Relaxed surfaces of Sc11Ru4 (Fm-3m)

Miller indices refer to the conventional cell with roughly a = 13.4 Å. A slab's termination, or an adsorbate's site, needn't be the most stable one. Unless it was free, the lattice is the bulk crystal's, which may come from another functional.

A (111) slab (16 Ru and 44 Sc atoms), relaxed in r2SCAN with the first 23 atoms held:
60
Lattice="9.43 0 0 -4.715 8.1666 0 0 0 28.866" pbc="T T F"
Ru 0 0 12.197
Ru 4.715 0 12.197
Ru -2.357 4.083 12.197
Ru 2.357 4.083 12.197
Sc 4.715 2.722 13.356
Sc 0 3.398 13.398
Sc -1.772 6.468 13.398
Sc 1.772 6.468 13.398
Sc 1.862 1.075 13.717
Sc 7.568 1.075 13.717
Sc 4.715 6.017 13.717
Sc 4.715 0.186 15.15
Sc 2.518 3.99 15.15
Sc 6.912 3.99 15.15
Sc 0 0 15.801
Ru 0 2.722 16.046
Ru 4.715 2.722 16.046
Ru -2.357 6.805 16.046
Ru 2.357 6.805 16.046
Sc 0 5.444 16.292
Sc 2.518 1.454 16.943
Sc 6.912 1.454 16.943
Sc 4.715 5.259 16.943
Sc 0.201 3.068 7.357
Sc -2.156 6.48 7.365
Sc 1.957 6.812 7.359
Sc 4.713 2.714 7.963
Sc -0.001 0.006 8.236
Ru 0.001 5.446 8.419
Ru 7.022 1.138 8.572
Ru 2.188 1.514 8.57
Ru 4.937 5.525 8.577
Sc -2.193 4.121 9.297
Sc 2.244 4.209 9.302
Sc -0.049 8.006 9.31
Sc 0.049 2.075 10.529
Sc -2.949 7.088 10.528
Sc 2.901 7.171 10.529
Sc 2.959 1.724 11.048
Sc 6.459 1.702 11.048
Sc 4.73 4.737 11.048
Sc -0.001 5.443 11.078
Sc -1.871 4.247 18.46
Sc 1.974 4.422 18.459
Sc -0.102 7.664 18.458
Sc 0.137 2.029 18.719
Sc -3.029 7.035 18.717
Sc 2.891 7.271 18.719
Sc 4.716 2.722 18.8
Ru 2.543 0.993 19.837
Ru 7.298 1.704 19.838
Ru 4.306 5.472 19.838
Ru 0.003 5.445 19.939
Sc 0.001 0.001 21.069
Sc 5.572 0.873 21.22
Sc 2.687 2.899 21.221
Sc 5.884 4.384 21.221
Sc -0.549 3.428 21.38
Sc 2.03 5.976 21.381
Sc -1.476 6.926 21.376

A (311) slab (24 Ru and 66 Sc atoms), relaxed in r2SCAN with the first 34 atoms held:
90
Lattice="9.43 0 0 -4.715 15.6378 0 0 0 27.7566" pbc="T T F"
Sc 0 12.079 11.637
Sc 2.518 3.603 11.659
Sc 6.912 3.603 11.659
Sc 4.715 11.47 11.934
Ru 2.357 0.711 12.265
Ru 7.072 0.711 12.265
Ru 0 8.53 12.265
Ru 4.715 8.53 12.265
Sc 4.715 5.589 12.596
Sc 0 4.981 12.892
Sc -2.518 13.457 12.87
Sc 2.518 13.457 12.87
Sc -1.862 10.214 13.059
Sc 1.862 10.214 13.059
Sc 0 15.285 13.149
Sc 4.715 15.444 13.807
Sc 4.715 2.544 13.904
Sc 2.943 7.642 14.147
Sc 6.487 7.642 14.147
Ru 2.357 4.976 14.275
Ru 7.072 4.976 14.275
Ru 0 12.795 14.275
Ru 4.715 12.795 14.275
Sc 1.772 2.309 14.404
Sc 7.658 2.309 14.404
Sc 0 7.407 14.646
Sc 4.715 10.145 14.744
Sc 0 10.304 15.402
Sc -1.862 15.376 15.492
Sc 1.862 15.376 15.492
Sc 4.715 4.971 15.658
Sc -2.518 12.132 15.68
Sc 2.518 12.132 15.68
Sc 0 4.362 15.955
Sc -2.346 14.961 7.127
Sc 2.346 14.961 7.127
Sc 4.715 2.271 7.838
Ru 0 15.334 8.389
Sc 0 12.671 8.534
Ru 4.715 15.227 8.504
Sc 2.445 4.682 8.824
Sc 6.985 4.682 8.824
Sc 4.715 12.61 8.826
Sc 1.701 1.635 9.101
Sc 7.729 1.635 9.101
Sc 0 6.621 9.28
Sc 4.715 6.823 9.842
Ru 4.715 4.171 10.082
Sc 0 9.685 10.057
Sc -1.872 14.608 10.116
Sc 1.872 14.608 10.116
Ru 0 4.227 10.186
Sc 2.994 9.56 10.279
Sc 6.436 9.56 10.279
Ru -2.372 12.048 10.371
Ru 2.372 12.048 10.371
Sc 4.715 1.522 10.75
Sc 4.715 14.626 10.955
Sc 0 1.901 11.532
Sc -1.926 6.854 11.47
Sc 1.926 6.854 11.47
Ru 4.715 1.479 16.245
Ru 0 1.407 16.28
Ru -2.409 9.347 16.376
Ru 2.409 9.347 16.376
Sc 4.715 14.201 16.519
Sc 2.238 6.403 16.815
Sc 7.192 6.403 16.815
Sc 0 13.513 17.117
Sc 2.882 3.213 17.297
Sc 6.548 3.213 17.297
Sc 4.715 8.181 17.53
Sc 4.715 11.297 17.519
Sc 0 8.272 17.875
Ru -2.642 13.389 18.003
Ru 2.642 13.389 18.003
Sc 1.702 0.507 18.174
Sc 7.728 0.507 18.174
Ru 4.715 5.647 18.155
Ru 0 5.679 18.152
Sc -1.841 10.905 18.432
Sc 1.841 10.905 18.432
Sc 4.715 0.834 18.647
Sc 0 3.036 18.779
Sc 2.08 5.256 19.646
Sc 7.35 5.256 19.646
Sc 4.715 13.498 19.552
Ru 2.466 2.532 19.747
Ru 6.964 2.532 19.747
Sc 4.715 3.675 19.907

A (100) slab (16 Ru and 44 Sc atoms), relaxed in r2SCAN with the first 22 atoms held:
60
Lattice="9.43 0 0 0 9.43 0 0 0 27.7084" pbc="T T F"
Ru 0 0 12.037
Ru 4.715 0 12.037
Sc 2.853 2.853 12.037
Sc 6.577 2.853 12.037
Ru 0 4.715 12.037
Ru 4.715 4.715 12.037
Sc 2.853 6.577 12.037
Sc 6.577 6.577 12.037
Sc 2.197 0 13.59
Sc 7.233 0 13.59
Sc 0 2.197 13.59
Sc 0 7.233 13.59
Sc 4.715 1.772 14.118
Sc 1.772 4.715 14.118
Sc 7.658 4.715 14.118
Sc 4.715 7.658 14.118
Sc 4.715 4.715 14.67
Ru 2.357 2.357 15.371
Ru 7.072 2.357 15.371
Ru 2.357 7.072 15.371
Ru 7.072 7.072 15.371
Sc 0 0 16.072
Sc 2.805 0 7.568
Sc 6.625 0 7.568
Sc 0 2.805 7.568
Sc 0 6.625 7.568
Sc 0 0 8.665
Ru 2.114 2.114 8.934
Ru 7.316 2.114 8.934
Ru 2.114 7.316 8.934
Ru 7.316 7.316 8.934
Sc 4.715 4.715 9.391
Sc 4.715 1.724 9.817
Sc 1.724 4.715 9.817
Sc 7.706 4.715 9.817
Sc 4.715 7.706 9.817
Sc 2.267 0 10.609
Sc 7.163 0 10.609
Sc 0 2.267 10.609
Sc 0 7.163 10.609
Sc 2.967 0 16.588
Sc 6.463 0 16.588
Sc 0 2.967 16.588
Sc 0 6.463 16.588
Sc 4.715 2.514 17.22
Sc 2.514 4.715 17.22
Sc 6.916 4.715 17.22
Sc 4.715 6.916 17.22
Ru 0 0 18.556
Ru 4.715 0 18.611
Ru 0 4.715 18.611
Sc 1.806 1.806 18.818
Sc 7.624 1.806 18.818
Sc 1.806 7.624 18.818
Sc 7.624 7.624 18.818
Ru 4.715 4.715 18.942
Sc 4.715 2.282 20.213
Sc 2.282 4.715 20.213
Sc 7.148 4.715 20.213
Sc 4.715 7.148 20.213

A (110) slab (24 Ru and 66 Sc atoms), relaxed in r2SCAN with the first 30 atoms held:
90
Lattice="9.43 0 0 0 13.336 0 0 0 27.2727" pbc="T T F"
Sc 4.715 4.587 12.165
Sc 4.715 8.749 12.165
Sc 1.862 0 12.254
Sc 7.568 0 12.254
Sc 0 5.115 12.589
Sc 0 8.221 12.589
Ru 2.357 3.334 12.75
Ru 7.072 3.334 12.75
Ru 2.357 10.002 12.75
Ru 7.072 10.002 12.75
Sc 4.715 1.553 12.911
Sc 4.715 11.783 12.911
Sc 2.853 6.668 13.246
Sc 6.577 6.668 13.246
Sc 0 2.081 13.335
Sc 0 11.255 13.335
Ru 0 0 15.108
Ru 4.715 0 15.108
Sc 2.518 1.553 15.108
Sc 6.912 1.553 15.108
Sc 4.715 4.035 15.108
Sc 1.772 4.587 15.108
Sc 7.658 4.587 15.108
Ru 0 6.668 15.108
Ru 4.715 6.668 15.108
Sc 1.772 8.749 15.108
Sc 7.658 8.749 15.108
Sc 4.715 9.301 15.108
Sc 2.518 11.783 15.108
Sc 6.912 11.783 15.108
Sc 0 2.1 7.246
Sc 0 11.236 7.246
Sc 2.665 6.668 7.559
Sc 6.765 6.668 7.559
Sc 4.715 1.714 7.791
Sc 4.715 11.622 7.791
Sc 0 5.051 8.151
Sc 0 8.285 8.151
Ru 2.2 3.441 8.297
Ru 7.23 3.441 8.297
Ru 2.2 9.895 8.297
Ru 7.23 9.895 8.297
Sc 1.844 0 8.625
Sc 7.586 0 8.625
Sc 4.715 4.715 8.745
Sc 4.715 8.621 8.745
Ru 4.715 0 9.816
Sc 0 2.675 10.229
Sc 0 10.661 10.229
Ru 0 0 10.403
Sc 2.975 2.127 10.38
Sc 6.455 2.127 10.38
Sc 2.152 5.113 10.4
Sc 7.278 5.113 10.4
Ru 0 6.668 10.352
Sc 2.152 8.223 10.4
Sc 7.278 8.223 10.4
Sc 2.975 11.209 10.38
Sc 6.455 11.209 10.38
Ru 4.715 6.668 10.5
Sc 0 2.119 16.706
Sc 0 11.217 16.706
Sc 3.029 6.668 17.113
Sc 6.401 6.668 17.113
Sc 4.715 1.541 17.295
Sc 4.715 11.795 17.295
Sc 0 5.13 17.598
Sc 0 8.206 17.598
Ru 2.258 3.195 17.754
Ru 7.172 3.195 17.754
Ru 2.258 10.141 17.754
Ru 7.172 10.141 17.754
Sc 1.819 0 17.891
Sc 7.61 0 17.891
Sc 4.715 4.309 18.233
Sc 4.715 9.027 18.233
Ru 4.715 6.668 19.229
Ru 4.715 0 19.392
Sc 0 2.479 19.554
Sc 0 10.857 19.554
Ru 0 6.668 19.651
Ru 0 0 19.806
Sc 2.175 5.091 19.815
Sc 7.255 5.091 19.815
Sc 2.175 8.245 19.815
Sc 7.255 8.245 19.815
Sc 2.96 1.754 20.022
Sc 6.47 1.754 20.022
Sc 2.96 11.582 20.022
Sc 6.47 11.582 20.022

A (210) slab (32 Ru and 88 Sc atoms), relaxed in r2SCAN with the first 40 atoms held:
120
Lattice="13.336 0 0 -6.668 14.9101 0 0 0 26.8281" pbc="T T F"
Sc 6.668 3.609 11.542
Sc 5.115 0.695 11.821
Sc 8.221 0.695 11.821
Sc 4.587 8.756 11.789
Sc 8.749 8.756 11.789
Sc -1.553 8.048 12.025
Sc 1.553 8.048 12.025
Sc 6.668 13.733 12.092
Sc 2.081 0.931 12.529
Sc 11.255 0.931 12.529
Ru 0 5.964 12.719
Sc 4.035 5.964 12.719
Ru 6.668 5.964 12.719
Sc 9.301 5.964 12.719
Ru -3.334 13.419 12.719
Ru 3.334 13.419 12.719
Sc -2.081 10.997 12.91
Sc 2.081 10.997 12.91
Sc 0 13.105 13.347
Sc -1.553 3.88 13.414
Sc 1.553 3.88 13.414
Sc 4.587 3.172 13.65
Sc 8.749 3.172 13.65
Sc 5.115 11.233 13.618
Sc 8.221 11.233 13.618
Sc 6.668 8.319 13.897
Ru 0 1.491 14.21
Ru 6.668 1.491 14.21
Ru -3.334 8.946 14.21
Ru 3.334 8.946 14.21
Sc 0 9.573 14.524
Sc -1.553 6.659 14.803
Sc 1.553 6.659 14.803
Sc -2.081 14.72 14.771
Sc 2.081 14.72 14.771
Sc -5.115 14.012 15.007
Sc 5.115 14.012 15.007
Sc 6.668 4.787 15.074
Sc 4.587 6.895 15.511
Sc 8.749 6.895 15.511
Sc 6.412 6.021 7.439
Sc -1.724 14.191 7.63
Sc 1.72 14.198 7.633
Sc -2.153 6.396 7.735
Sc 2.251 6.405 7.746
Sc 0.003 11.655 8.114
Ru -3.023 12.238 8.496
Ru 3.037 12.242 8.501
Sc 6.662 13.029 8.468
Sc 1.746 2.819 8.612
Sc 11.575 2.806 8.638
Ru 0.006 4.973 8.57
Sc 8.289 9.1 8.752
Sc 5.08 9.163 8.755
Sc 5.023 2.104 9.022
Sc 8.31 2.102 9.044
Ru 6.651 4.366 8.994
Sc 0.021 7.642 9.401
Ru 6.666 0.06 9.591
Sc -2.06 9.959 9.588
Sc 2.08 9.962 9.593
Sc -4.09 14.814 9.646
Ru -0.005 0.192 9.72
Sc 4.082 14.803 9.651
Sc 4.333 4.998 9.845
Sc 8.975 5.061 9.763
Ru -3.129 7.483 9.832
Ru 3.174 7.482 9.823
Sc 6.649 6.986 10.419
Sc -1.607 12.929 10.464
Sc 1.608 12.928 10.466
Sc -4.631 11.943 10.598
Sc 4.633 11.948 10.607
Sc -1.553 5.243 10.654
Sc 1.53 5.244 10.658
Ru 6.674 10.201 10.854
Sc 0.011 2.454 11.013
Ru 10.149 2.934 11.047
Ru 3.13 2.906 11.057
Ru 0.005 10.442 11.206
Ru 3.442 4.499 15.658
Ru 0.006 11.965 15.685
Ru 6.654 12.015 15.712
Sc 11.211 1.941 15.752
Ru 10.159 4.444 15.765
Sc 2.669 11.858 15.776
Sc 2.069 2.226 15.942
Sc -2.676 11.918 15.882
Sc -0.182 4.193 16.076
Sc 5.109 9.926 16.314
Sc 8.228 9.957 16.359
Sc 8.274 2.301 16.521
Sc 5.123 2.168 16.647
Sc -2.206 9.008 16.64
Ru 0.016 7.299 16.816
Sc 2.1 9.052 16.793
Sc 0.107 14.308 16.844
Ru 3.174 0.094 17.133
Ru 6.694 7.461 17.178
Ru 9.842 0.152 17.406
Sc 0.098 0.719 17.546
Sc 2 5.379 17.702
Sc -5.025 12.775 17.813
Sc 5.014 12.842 17.779
Sc 5.304 4.983 17.945
Sc -0.28 10.906 17.905
Sc 8.519 4.933 17.966
Sc -1.691 5.954 17.97
Ru -3.447 10.746 18.203
Ru 0.436 3.11 18.261
Ru 3.739 10.612 18.294
Ru 6.742 2.992 18.444
Sc 11.125 2.732 18.553
Sc 2.107 12.849 18.557
Sc -2.124 13.448 18.629
Sc 4.769 8.113 18.753
Sc 8.578 8.145 18.773
Sc 2.823 2.013 18.881
Sc 6.559 10.563 19.048
Sc 8.196 1.076 19.238

A (531) slab (40 Ru and 110 Sc atoms), relaxed in r2SCAN with the first 55 atoms held:
150
Lattice="16.3332 0 0 -2.7222 16.1047 0 0 0 26.0394" pbc="T T F"
Ru 5.444 2.301 11.039
Ru 13.611 2.301 11.039
Sc 12.935 7.708 10.967
Ru 4.083 10.353 11.039
Ru 12.25 10.353 11.039
Sc 2.722 12.978 11.148
Sc 11.565 12.998 11.111
Sc 2.15 7.556 11.247
Sc 2.722 2.183 11.255
Sc 12.343 4.659 11.302
Sc 4.176 4.941 11.456
Sc 9.241 14.785 11.721
Sc 11.075 1.872 11.827
Sc 9.866 9.265 11.815
Sc -1.699 14.555 11.958
Sc -1.075 9.191 12.137
Ru 1.361 4.371 12.166
Ru 9.528 4.371 12.166
Ru 0 12.424 12.166
Ru 8.167 12.424 12.166
Sc 1.075 15.657 12.195
Sc 1.699 10.293 12.374
Sc 7.981 6.871 12.506
Sc 6.468 15.583 12.518
Sc 7.092 10.062 12.611
Sc 14.879 3.801 12.877
Sc 6.713 4.084 13.031
Sc 0.573 1.187 13.085
Sc 0 6.559 13.078
Sc 4.769 11.849 13.221
Sc 13.611 11.869 13.185
Ru 5.444 6.442 13.293
Ru 13.611 6.442 13.293
Ru 4.083 14.494 13.293
Ru 12.25 14.494 13.293
Sc 6.12 1.035 13.365
Sc 13.611 1.014 13.402
Sc 10.889 6.324 13.509
Sc 10.316 11.697 13.501
Sc 4.176 8.8 13.556
Sc 12.343 9.083 13.71
Sc 3.797 2.822 13.975
Sc 2.908 6.013 14.081
Sc 1.699 13.406 14.069
Sc 9.19 2.591 14.213
Ru 2.722 0.46 14.42
Ru 10.889 0.46 14.42
Sc 11.964 3.693 14.45
Ru 1.361 8.513 14.42
Ru 9.528 8.513 14.42
Sc 7.092 13.332 14.391
Sc 9.866 14.434 14.628
Sc 1.023 3.619 14.772
Sc -0.186 11.012 14.76
Sc -1.075 14.203 14.865
Sc 13.887 6.451 7.505
Sc 14.744 0.769 7.803
Sc 0.627 7.282 7.831
Sc 7.728 1.713 8.023
Sc 1.515 1.834 7.988
Ru -1.557 11.996 8.018
Ru -0.27 4.443 8.135
Sc 5.492 14.642 8.07
Sc 6.829 7.177 8.151
Ru 6.657 12.39 8.184
Ru 7.94 4.064 8.326
Sc 12.181 11.833 8.314
Sc 3.971 11.958 8.531
Sc 14.243 9.387 8.575
Sc 13.77 14.464 8.601
Sc 10.453 3.397 8.733
Sc 13.653 3.613 8.651
Sc 5.114 3.661 8.655
Sc 8.493 14.109 8.662
Sc 10.83 8.658 8.845
Sc 3.436 8.765 8.907
Ru 2.934 14.299 8.943
Ru 12.114 6.014 9.018
Ru 11.122 14.548 8.981
Sc 4.365 0.52 9.103
Ru 4.428 6.241 9.17
Sc 12.14 0.782 9.258
Sc 0.893 10.616 9.325
Sc 0.302 13.779 9.43
Sc 1.875 5 9.466
Sc 6.386 10.26 9.594
Ru 9.518 0.256 9.821
Ru 1.474 0.242 9.906
Ru -0.078 8.306 9.926
Sc 9.715 6.017 10.047
Sc 9.099 11.473 9.97
Ru 8.128 8.193 10.069
Sc 15.285 5.813 10.232
Sc -0.201 2.79 10.27
Sc 6.883 5.237 10.29
Sc -1.788 11.623 10.42
Sc 4.134 15.82 10.643
Sc 8.182 2.6 10.741
Sc 6.138 13.126 10.678
Sc 12.139 16.06 10.814
Sc 5.414 7.785 11
Sc 6.873 7.904 15.084
Sc 8.63 5.252 15.258
Sc -1.369 8.225 15.307
Sc 8.167 10.646 15.428
Sc 5.417 15.989 15.368
Sc 12.846 15.954 15.372
Sc 14.49 5.131 15.509
Sc 5.42 5.102 15.628
Sc 2.617 10.432 15.641
Sc 12.348 12.885 15.619
Ru 13.602 10.492 15.68
Sc 2.147 15.791 15.829
Ru 6.926 2.516 15.871
Ru 5.426 10.424 15.935
Sc 4.191 13.136 15.871
Ru 15.129 2.489 16.05
Sc 12.236 6.951 16.176
Sc 12.696 1.413 16.318
Sc 1.605 1.342 16.504
Ru 2.755 4.632 16.537
Sc 4.137 7.917 16.519
Sc 11.045 10.179 16.457
Ru 9.415 12.734 16.497
Ru 10.793 4.763 16.598
Sc 1.153 6.942 16.572
Ru 1.292 12.581 16.729
Sc 4.462 2.502 16.987
Sc 7.871 15.202 16.992
Sc 9.85 2.442 17.098
Sc 9.371 7.37 17.077
Ru 6.555 6.626 17.372
Ru 14.761 6.674 17.434
Ru 13.544 14.608 17.367
Sc -1.713 12.147 17.47
Ru 5.301 14.579 17.61
Sc 0.214 4.132 17.711
Sc 0.549 9.993 17.674
Sc 6.781 12.39 17.695
Sc -0.099 14.779 17.679
Sc 7.453 4.349 17.892
Sc 12.869 4.293 17.907
Sc 10.878 14.045 17.941
Sc 7.067 0.847 18.006
Sc 13.743 8.93 18.019
Sc 6.655 9.072 17.985
Sc 3.986 10.849 18.126
Sc 15.289 0.89 18.173
Sc 4.051 5.534 18.425
Sc 2.881 13.885 18.443

A (531) slab (40 Ru and 110 Sc atoms), relaxed in r2SCAN with the first 52 atoms held:
150
Lattice="16.3332 0 0 -2.7222 16.1047 0 0 0 26.171" pbc="T T F"
Sc 10.316 3.415 11.039
Sc 8.167 14.147 11.047
Sc 4.176 0.517 11.094
Sc 12.343 0.8 11.248
Sc 1.075 10.644 11.513
Sc 1.699 5.123 11.607
Sc 0.186 13.835 11.619
Sc 6.468 10.413 11.751
Sc 7.092 5.05 11.929
Ru 1.361 0.23 11.958
Ru 9.528 0.23 11.958
Ru 0 8.282 11.958
Ru 8.167 8.282 11.958
Sc 9.241 11.515 11.988
Sc 9.866 6.151 12.166
Sc -0.186 2.729 12.298
Sc -1.699 11.441 12.31
Sc 15.258 5.921 12.403
Sc 3.99 15.765 12.669
Sc 12.157 16.047 12.823
Sc 8.167 2.418 12.87
Sc 6.017 13.15 12.878
Sc 5.444 7.728 12.977
Sc 12.935 7.708 13.014
Ru 5.444 2.301 13.085
Ru 13.611 2.301 13.085
Ru 4.083 10.353 13.085
Ru 12.25 10.353 13.085
Sc 2.722 12.978 13.194
Sc 11.565 12.998 13.157
Sc 2.722 2.183 13.301
Sc 12.343 4.659 13.348
Sc 2.15 7.556 13.293
Sc 4.176 4.941 13.502
Sc 9.241 14.785 13.768
Sc 11.075 1.872 13.873
Sc 9.866 9.265 13.861
Sc -1.699 14.555 14.005
Ru 1.361 4.371 14.213
Ru 9.528 4.371 14.213
Sc -1.075 9.191 14.183
Ru 0 12.424 14.213
Ru 8.167 12.424 14.213
Sc 1.075 15.657 14.242
Sc 1.699 10.293 14.42
Sc 7.981 6.871 14.552
Sc 6.468 15.583 14.564
Sc 7.092 10.062 14.658
Sc 14.879 3.801 14.923
Sc 0.573 1.187 15.132
Sc 6.713 4.084 15.077
Sc 0 6.559 15.124
Sc 8.744 3.015 7.643
Sc 13.421 13.75 7.681
Sc 6.905 13.844 7.846
Sc 15.034 3.043 7.941
Sc 13.342 10.633 7.934
Ru 8.155 0.171 8.012
Sc 3.696 7.758 8.171
Ru 13.481 16.032 8.17
Sc 2.855 15.784 8.284
Sc 11.956 7.749 8.411
Sc 5.309 10.652 8.424
Sc 5.865 4.769 8.48
Sc 10.632 15.613 8.451
Sc 11.667 4.52 8.587
Sc 2.378 4.633 8.637
Sc 0.042 9.923 8.653
Sc -0.298 15.412 8.687
Ru 11.001 10.152 8.807
Sc 9.871 12.518 8.83
Ru 4.097 1.866 8.908
Ru 12.69 2.077 8.944
Sc 1.399 12.671 8.902
Ru 2.685 10.175 9.021
Sc 9.155 6.379 9.118
Sc 10.088 0.855 9.313
Sc 14.666 6.252 9.347
Sc 8.442 9.743 9.253
Ru -1.407 12.08 9.5
Ru 8.076 4.136 9.692
Ru 6.852 12.206 9.727
Sc 1.611 1.889 9.876
Ru -0.046 4.113 9.879
Sc 1.14 7.407 9.9
Sc 7.035 1.741 9.988
Sc 15.076 1.118 10.1
Sc 6.386 7.408 10.076
Sc 5.226 14.814 10.114
Ru 3.954 6.185 10.243
Sc 12.252 11.704 10.522
Sc 13.616 14.548 10.497
Ru 12.263 6.225 10.622
Sc 14.167 9.015 10.582
Sc 3.921 12.002 10.673
Ru 2.636 14.294 10.741
Sc 4.63 3.51 10.813
Sc 13.602 3.69 10.76
Ru 10.88 14.32 10.867
Sc 10.87 8.848 11.015
Sc 3.522 8.89 10.984
Sc 4.722 11.871 15.163
Sc 13.686 11.899 15.215
Sc 6.3 1.028 15.379
Sc 13.588 1.01 15.403
Sc 10.785 6.274 15.402
Ru 5.454 6.416 15.399
Ru 12.242 14.513 15.41
Sc 4.203 8.837 15.469
Ru 13.539 6.382 15.587
Sc 12.29 9.115 15.671
Sc 10.328 11.763 15.68
Ru 4.299 14.576 15.789
Sc 2.946 6.046 16.017
Sc 1.823 13.307 16.018
Sc 3.988 2.758 16.142
Ru 10.964 0.655 16.343
Sc 9.252 2.799 16.315
Sc 12.177 3.738 16.314
Ru 2.812 0.416 16.444
Ru 1.258 8.552 16.422
Sc 7.172 13.086 16.434
Ru 9.617 8.225 16.58
Sc 1.036 3.701 16.734
Sc 9.832 14.561 16.784
Sc -0.167 11.073 16.982
Ru 5.58 10.551 17.067
Sc -0.901 14.203 17.102
Ru 14.794 2.522 17.215
Ru 6.68 2.745 17.259
Sc 6.403 7.992 17.293
Sc 14.717 8.273 17.309
Sc 8.563 5.72 17.396
Ru 13.531 10.588 17.423
Sc 12.829 16.062 17.45
Sc 8.299 10.353 17.51
Sc 5.834 16.04 17.489
Sc 2.223 15.722 17.736
Sc 5.45 4.915 17.771
Sc 14.554 5.058 17.762
Sc 2.787 10.323 17.768
Sc 12.373 12.918 17.831
Sc 11.81 6.997 17.914
Sc 4.178 13.067 18.021
Ru 9.84 12.299 18.203
Sc 12.447 1.499 18.262
Sc 1.165 7.108 18.293
Sc 1.878 1.26 18.445
Sc 11.168 10.152 18.422
Ru 1.693 12.688 18.351

A (211) slab (32 Ru and 88 Sc atoms), relaxed in r2SCAN with the first 51 atoms held:
120
Lattice="9.43 0 0 0 23.0986 0 0 0 28.2247" pbc="T T F"
Sc 0 16.919 11.82
Sc 0 8.901 11.923
Sc 2.853 1.52 12.322
Sc 6.577 1.52 12.322
Sc 2.943 16.6 12.27
Sc 6.487 16.6 12.27
Sc 2.518 10.653 12.515
Sc 6.912 10.653 12.515
Ru 2.357 7.7 12.608
Ru 7.072 7.7 12.608
Ru 2.357 19.249 12.608
Ru 7.072 19.249 12.608
Sc 2.197 4.747 12.701
Sc 7.233 4.747 12.701
Sc 1.862 13.879 12.894
Sc 7.568 13.879 12.894
Sc 1.772 21.897 12.946
Sc 7.658 21.897 12.946
Sc 4.715 6.498 13.293
Sc 4.715 21.579 13.397
Sc 4.715 12.446 13.783
Sc 0 1.159 13.969
Ru 0 3.85 13.969
Ru 4.715 3.85 13.969
Sc 0 6.54 13.969
Sc 0 11.795 13.969
Ru 0 15.399 13.969
Ru 4.715 15.399 13.969
Sc 0 19.003 13.969
Sc 4.715 18.352 14.155
Sc 4.715 9.22 14.542
Sc 4.715 1.201 14.645
Sc 1.772 8.901 14.992
Sc 7.658 8.901 14.992
Sc 1.862 16.919 15.044
Sc 7.568 16.919 15.044
Sc 2.197 2.953 15.237
Sc 7.233 2.953 15.237
Ru 2.357 0 15.33
Ru 7.072 0 15.33
Ru 2.357 11.549 15.33
Ru 7.072 11.549 15.33
Sc 2.518 20.146 15.423
Sc 6.912 20.146 15.423
Sc 2.853 6.18 15.617
Sc 6.577 6.18 15.617
Sc 2.943 14.198 15.668
Sc 6.487 14.198 15.668
Sc 0 21.897 16.016
Sc 0 13.879 16.119
Sc 0 4.747 16.506
Sc 6.737 7.453 7.227
Sc 1.735 6.359 7.731
Sc 4.655 4.815 8.366
Sc 8.6 4.411 8.497
Sc 4.752 10.133 8.525
Ru 4.636 7.529 8.634
Ru 8.993 7.234 8.686
Sc 5.244 1.456 9.154
Sc 2.069 1.948 9.24
Sc 1.668 9.202 9.464
Sc 8.209 0.873 9.577
Sc 7.682 9.312 9.569
Ru 2.165 4.255 9.849
Sc 7.025 12.445 9.945
Sc 2.523 12.213 9.954
Ru 6.938 3.544 10.07
Sc 6.64 6.448 10.171
Sc 2.74 22.004 10.155
Sc 6.451 21.531 10.26
Sc 3.064 6.588 10.391
Ru 7.205 14.967 10.376
Sc 0.062 14.031 10.62
Sc 0.166 6.081 10.843
Ru 0.137 11.419 11.147
Ru 4.759 11.487 11.078
Sc 0.046 20.144 11.053
Ru 4.739 0.018 11.232
Sc 4.636 3.627 11.223
Sc 4.79 8.839 11.262
Sc 4.828 14.177 11.25
Sc 4.496 19.407 11.263
Ru 0.283 23.052 11.272
Sc 0.009 2.949 11.395
Ru 9.397 19.065 16.513
Ru 4.731 7.787 16.685
Sc 4.683 11.31 16.682
Sc 4.72 16.486 16.673
Ru 4.712 19.13 16.656
Sc 4.717 21.772 16.745
Sc 4.729 4.004 16.82
Ru 9.306 7.805 16.842
Sc 0.097 10.72 16.86
Sc 9.428 1.788 16.953
Sc 9.419 16.605 17.343
Sc 2.894 1.183 17.653
Sc 6.524 1.183 17.662
Ru 7.355 3.741 17.774
Ru 2.085 3.778 17.756
Sc 6.705 9.36 17.755
Sc 2.81 9.286 17.903
Ru 7.127 15.4 17.876
Ru 2.343 15.474 17.855
Sc 7.237 12.527 17.958
Sc 2.577 18.244 18.023
Sc 6.864 18.32 18.006
Sc 2.259 12.665 18.159
Sc 7.627 6.468 18.407
Sc 1.537 6.564 18.384
Sc 4.492 6.478 18.746
Sc 4.867 14.349 19.009
Sc 0.016 3.611 19.323
Ru 0.012 11.745 19.323
Ru 4.888 11.671 19.294
Sc 0.032 9.079 19.5
Sc 9.309 14.324 19.468
Sc 4.913 9.226 20.117
Ru 2.537 8.306 20.267
Sc 2.35 10.918 20.633
Sc 7.22 11.533 20.661
